Relaxed surfaces of MgCo (Fd-3m)

Miller indices refer to the conventional cell with roughly a = 11.4 Å. A slab's termination, or an adsorbate's site, needn't be the most stable one. Unless it was free, the lattice is the bulk crystal's, which may come from another functional.

A (111) slab (48 Co and 48 Mg atoms, net moment 63.6 μB), relaxed in RPBE:
96
Lattice="8.1365 0 0 0 14.0927 0 0 0 27.6068" pbc="T T F"
Co 2.034 1.177 7.331
Mg 2.034 3.917 7.723
Mg 4.398 13.893 7.72
Mg 7.807 13.893 7.72
Mg 0.272 6.897 7.774
Mg 3.796 6.897 7.774
Mg 6.102 10.868 7.77
Co 0.793 1.893 9.144
Co 3.275 1.893 9.144
Co 2.034 13.836 9.145
Co 6.102 6.833 9.21
Co 4.902 8.911 9.213
Co 7.303 8.911 9.213
Mg 6.102 1.658 9.304
Mg 4.497 4.463 9.306
Mg 7.708 4.463 9.306
Mg 2.034 8.714 9.308
Mg 0.417 11.488 9.306
Mg 3.651 11.488 9.306
Co 2.034 5.867 9.712
Co 6.102 12.924 9.696
Co 2.034 3.525 10.504
Co 0.005 7.043 10.535
Co 4.063 7.043 10.535
Co 6.102 10.575 10.535
Co 4.07 14.091 10.505
Co 8.135 14.091 10.505
Co 2.034 1.175 11.214
Co 6.102 8.219 11.277
Mg 4.473 2.584 11.637
Mg 7.732 2.584 11.637
Mg 2.034 12.453 11.634
Mg 6.102 5.405 11.657
Mg 0.401 9.625 11.652
Mg 3.667 9.625 11.652
Co 6.102 0.264 11.8
Co 0.791 5.148 11.81
Co 3.278 5.148 11.81
Co 2.034 7.308 11.81
Co 4.857 12.204 11.801
Co 7.348 12.204 11.801
Mg 0.391 0.231 13.299
Mg 3.677 0.231 13.299
Mg 2.034 3.07 13.303
Mg 4.462 7.268 13.322
Mg 7.742 7.268 13.322
Mg 6.102 10.117 13.317
Co 2.034 5.875 13.805
Co 6.102 12.915 13.802
Mg 6.102 1.628 14.304
Mg 4.459 4.467 14.308
Mg 7.745 4.467 14.308
Mg 2.034 8.673 14.29
Mg 0.394 11.523 14.285
Mg 3.674 11.523 14.285
Co 2.034 4.434 15.807
Co 0.789 6.586 15.805
Co 3.28 6.586 15.805
Co 6.102 11.482 15.796
Co 4.859 13.642 15.797
Co 7.346 13.642 15.797
Mg 2.034 13.385 15.95
Mg 0.405 2.114 15.969
Mg 3.664 2.114 15.969
Mg 6.102 6.337 15.973
Mg 4.469 9.165 15.955
Mg 7.735 9.165 15.955
Co 2.034 10.571 16.33
Co 6.102 3.523 16.392
Co 6.102 1.173 17.103
Co 0.001 4.699 17.102
Co 4.067 4.699 17.102
Co 2.034 8.215 17.071
Co 4.073 11.747 17.071
Co 8.132 11.747 17.071
Co 2.034 5.867 17.911
Co 6.102 12.923 17.895
Mg 0.429 0.234 18.3
Mg 3.639 0.234 18.3
Mg 2.034 3.04 18.303
Mg 4.486 7.302 18.301
Mg 7.719 7.302 18.301
Mg 6.102 10.077 18.299
Co 0.834 9.879 18.394
Co 3.234 9.879 18.394
Co 2.034 11.957 18.397
Co 4.862 2.805 18.463
Co 7.343 2.805 18.463
Co 6.102 4.955 18.462
Mg 2.034 7.922 19.836
Mg 4.341 11.893 19.832
Mg 7.864 11.893 19.832
Mg 6.102 0.78 19.883
Mg 0.33 4.897 19.887
Mg 3.739 4.897 19.887
Co 6.102 3.52 20.276

A (111) slab with C added as an adsorbate (1 C, 48 Co and 48 Mg atoms, net moment 61 μB), relaxed in RPBE with the first 49 atoms held:
97
Lattice="8.1365 0 0 0 14.0927 0 0 0 27.6068" pbc="T T F"
Co 2.034 1.177 6.081
Mg 2.034 3.917 6.473
Mg 0.272 6.897 6.524
Mg 3.796 6.897 6.524
Mg 6.102 10.868 6.52
Mg 4.398 13.893 6.47
Mg 7.807 13.893 6.47
Co 0.793 1.893 7.894
Co 3.275 1.893 7.894
Co 2.034 13.836 7.895
Co 6.102 6.833 7.96
Co 4.902 8.911 7.963
Co 7.303 8.911 7.963
Mg 6.102 1.658 8.054
Mg 4.497 4.463 8.056
Mg 7.708 4.463 8.056
Mg 2.034 8.714 8.058
Mg 0.417 11.488 8.056
Mg 3.651 11.488 8.056
Co 6.102 12.924 8.446
Co 2.034 5.867 8.462
Co 2.034 3.525 9.254
Co 0.005 7.043 9.285
Co 4.063 7.043 9.285
Co 6.102 10.575 9.285
Co 4.07 14.091 9.255
Co 8.135 14.091 9.255
Co 2.034 1.175 9.964
Co 6.102 8.219 10.027
Mg 4.473 2.584 10.387
Mg 7.732 2.584 10.387
Mg 6.102 5.405 10.407
Mg 0.401 9.625 10.402
Mg 3.667 9.625 10.402
Mg 2.034 12.453 10.384
Co 6.102 0.264 10.55
Co 0.791 5.148 10.56
Co 3.278 5.148 10.56
Co 2.034 7.308 10.56
Co 4.857 12.204 10.551
Co 7.348 12.204 10.551
Mg 0.391 0.231 12.049
Mg 3.677 0.231 12.049
Mg 2.034 3.07 12.053
Mg 4.462 7.268 12.072
Mg 7.742 7.268 12.072
Mg 6.102 10.117 12.067
Co 2.034 5.875 12.555
Co 6.102 12.915 12.552
Mg 2.034 8.678 13.028
Mg 0.399 11.518 13.023
Mg 3.669 11.518 13.023
Mg 6.102 1.626 13.06
Mg 4.459 4.463 13.063
Mg 7.746 4.463 13.063
Co 0.781 6.592 14.548
Co 3.287 6.592 14.548
Co 6.102 11.458 14.535
Co 2.034 4.443 14.571
Co 4.855 13.634 14.553
Co 7.35 13.634 14.553
Mg 0.402 2.111 14.737
Mg 3.666 2.111 14.737
Mg 6.102 6.332 14.738
Mg 4.467 9.165 14.703
Mg 7.738 9.165 14.703
Mg 2.034 13.379 14.702
Co 2.034 10.575 15.052
Co 6.102 3.515 15.16
Co 2.034 8.211 15.77
Co 4.084 11.745 15.775
Co 8.121 11.745 15.775
Co 6.102 1.145 15.864
Co 0.007 4.704 15.858
Co 4.062 4.704 15.858
Co 2.034 5.894 16.688
Co 6.102 12.888 16.707
Mg 0.43 0.204 17.062
Mg 3.639 0.204 17.062
Mg 2.034 3.05 17.066
Mg 4.472 7.316 17.053
Mg 7.733 7.316 17.053
Co 0.801 9.855 17.147
Co 3.267 9.855 17.147
Mg 6.102 10.076 17.059
Co 4.861 2.801 17.225
Co 7.344 2.801 17.225
Co 6.102 4.952 17.222
Co 2.034 11.987 17.154
C 2.034 10.562 18.33
Mg 6.102 0.764 18.643
Mg 0.323 4.914 18.642
Mg 3.745 4.914 18.642
Mg 2.034 8.051 18.594
Mg 4.228 11.812 18.59
Mg 7.977 11.812 18.59
Co 6.102 3.51 19.035

A (111) slab with O added as an adsorbate (48 Co, 48 Mg and 1 O atoms, net moment 64.7 μB), relaxed in RPBE with the first 49 atoms held:
97
Lattice="8.1365 0 0 0 14.0927 0 0 0 27.6068" pbc="T T F"
Co 2.034 1.177 6.081
Mg 2.034 3.917 6.473
Mg 0.272 6.897 6.524
Mg 3.796 6.897 6.524
Mg 6.102 10.868 6.52
Mg 4.398 13.893 6.47
Mg 7.807 13.893 6.47
Co 0.793 1.893 7.894
Co 3.275 1.893 7.894
Co 2.034 13.836 7.895
Co 6.102 6.833 7.96
Co 4.902 8.911 7.963
Co 7.303 8.911 7.963
Mg 6.102 1.658 8.054
Mg 4.497 4.463 8.056
Mg 7.708 4.463 8.056
Mg 2.034 8.714 8.058
Mg 0.417 11.488 8.056
Mg 3.651 11.488 8.056
Co 6.102 12.924 8.446
Co 2.034 5.867 8.462
Co 2.034 3.525 9.254
Co 0.005 7.043 9.285
Co 4.063 7.043 9.285
Co 6.102 10.575 9.285
Co 4.07 14.091 9.255
Co 8.135 14.091 9.255
Co 2.034 1.175 9.964
Co 6.102 8.219 10.027
Mg 4.473 2.584 10.387
Mg 7.732 2.584 10.387
Mg 6.102 5.405 10.407
Mg 0.401 9.625 10.402
Mg 3.667 9.625 10.402
Mg 2.034 12.453 10.384
Co 6.102 0.264 10.55
Co 0.791 5.148 10.56
Co 3.278 5.148 10.56
Co 2.034 7.308 10.56
Co 4.857 12.204 10.551
Co 7.348 12.204 10.551
Mg 0.391 0.231 12.049
Mg 3.677 0.231 12.049
Mg 2.034 3.07 12.053
Mg 4.462 7.268 12.072
Mg 7.742 7.268 12.072
Mg 6.102 10.117 12.067
Co 2.034 5.875 12.555
Co 6.102 12.915 12.552
Mg 2.034 8.675 13.047
Mg 0.392 11.526 13.046
Mg 3.676 11.526 13.046
Mg 6.102 1.621 13.069
Mg 4.458 4.46 13.065
Mg 7.746 4.46 13.065
Co 2.034 4.418 14.538
Co 0.779 6.584 14.522
Co 3.289 6.584 14.522
Co 6.102 11.487 14.558
Co 4.862 13.642 14.569
Co 7.343 13.642 14.569
Mg 0.397 2.113 14.728
Mg 3.671 2.113 14.728
Mg 6.102 6.329 14.707
Mg 4.467 9.168 14.703
Mg 7.738 9.168 14.703
Mg 2.034 13.384 14.721
Co 2.034 10.566 15.099
Co 6.102 3.524 15.17
Co 4.071 11.736 15.841
Co 8.134 11.736 15.841
Co 6.102 1.193 15.888
Co 4.078 4.7 15.896
Co 8.126 4.7 15.896
Co 2.034 8.209 15.861
Co 2.034 5.868 16.521
Co 6.102 12.925 16.659
Mg 2.034 3.021 17.024
Mg 4.505 7.316 17.003
Mg 7.699 7.316 17.003
Mg 0.424 0.23 17.066
Mg 3.644 0.23 17.066
Mg 6.102 10.081 17.05
Co 0.836 9.842 17.184
Co 3.232 9.842 17.184
Co 2.034 11.935 17.168
Co 4.841 2.836 17.264
Co 7.364 2.836 17.264
Co 6.102 4.999 17.266
Mg 4.342 11.883 18.597
Mg 7.863 11.883 18.597
Mg 6.102 0.792 18.654
Mg 0.357 4.942 18.74
Mg 3.711 4.942 18.74
Mg 2.034 7.864 18.682
Co 6.102 3.535 19.059
O 2.034 5.931 19.152

A (111) slab with O added as an adsorbate (48 Co, 48 Mg and 1 O atoms, net moment 63.9 μB), relaxed in RPBE with the first 49 atoms held:
97
Lattice="8.1365 0 0 0 14.0927 0 0 0 27.6068" pbc="T T F"
Co 2.034 1.177 6.081
Mg 2.034 3.917 6.473
Mg 0.272 6.897 6.524
Mg 3.796 6.897 6.524
Mg 6.102 10.868 6.52
Mg 4.398 13.893 6.47
Mg 7.807 13.893 6.47
Co 0.793 1.893 7.894
Co 3.275 1.893 7.894
Co 2.034 13.836 7.895
Co 6.102 6.833 7.96
Co 4.902 8.911 7.963
Co 7.303 8.911 7.963
Mg 6.102 1.658 8.054
Mg 4.497 4.463 8.056
Mg 7.708 4.463 8.056
Mg 2.034 8.714 8.058
Mg 0.417 11.488 8.056
Mg 3.651 11.488 8.056
Co 6.102 12.924 8.446
Co 2.034 5.867 8.462
Co 2.034 3.525 9.254
Co 0.005 7.043 9.285
Co 4.063 7.043 9.285
Co 6.102 10.575 9.285
Co 4.07 14.091 9.255
Co 8.135 14.091 9.255
Co 2.034 1.175 9.964
Co 6.102 8.219 10.027
Mg 4.473 2.584 10.387
Mg 7.732 2.584 10.387
Mg 6.102 5.405 10.407
Mg 0.401 9.625 10.402
Mg 3.667 9.625 10.402
Mg 2.034 12.453 10.384
Co 6.102 0.264 10.55
Co 0.791 5.148 10.56
Co 3.278 5.148 10.56
Co 2.034 7.308 10.56
Co 4.857 12.204 10.551
Co 7.348 12.204 10.551
Mg 0.391 0.231 12.049
Mg 3.677 0.231 12.049
Mg 2.034 3.07 12.053
Mg 4.462 7.268 12.072
Mg 7.742 7.268 12.072
Mg 6.102 10.117 12.067
Co 2.034 5.875 12.555
Co 6.102 12.915 12.552
Mg 2.034 8.676 13.044
Mg 6.102 1.623 13.078
Mg 4.454 4.453 13.071
Mg 7.751 4.453 13.071
Mg 0.399 11.531 13.051
Mg 3.669 11.531 13.051
Co 2.034 4.47 14.543
Co 4.881 13.619 14.539
Co 7.323 13.619 14.539
Co 0.78 6.596 14.554
Co 3.289 6.596 14.554
Co 6.102 11.462 14.556
Mg 6.102 6.331 14.727
Mg 4.473 9.167 14.712
Mg 7.732 9.167 14.712
Mg 2.034 13.434 14.745
Mg 0.443 2.083 14.757
Mg 3.625 2.083 14.757
Co 2.034 10.575 15.098
Co 6.102 3.515 15.156
Co 2.034 8.212 15.821
Co 0.005 11.765 15.83
Co 4.063 11.765 15.83
Co 6.102 1.175 15.868
Co 0.011 4.681 15.855
Co 4.057 4.681 15.855
O 2.034 1.165 15.959
Co 6.102 12.93 16.645
Co 2.034 5.864 16.655
Mg 0.438 0.244 17.023
Mg 3.631 0.244 17.023
Mg 2.034 3.02 17.012
Mg 4.488 7.297 17.055
Mg 7.717 7.297 17.055
Mg 6.102 10.082 17.062
Co 4.885 2.833 17.235
Co 7.319 2.833 17.235
Co 6.102 4.977 17.219
Co 0.824 9.86 17.154
Co 3.244 9.86 17.154
Co 2.034 11.902 17.179
Mg 6.102 0.792 18.632
Mg 0.349 4.885 18.635
Mg 3.72 4.885 18.635
Mg 2.034 7.91 18.591
Mg 4.338 11.921 18.586
Mg 7.867 11.921 18.586
Co 6.102 3.552 19.056
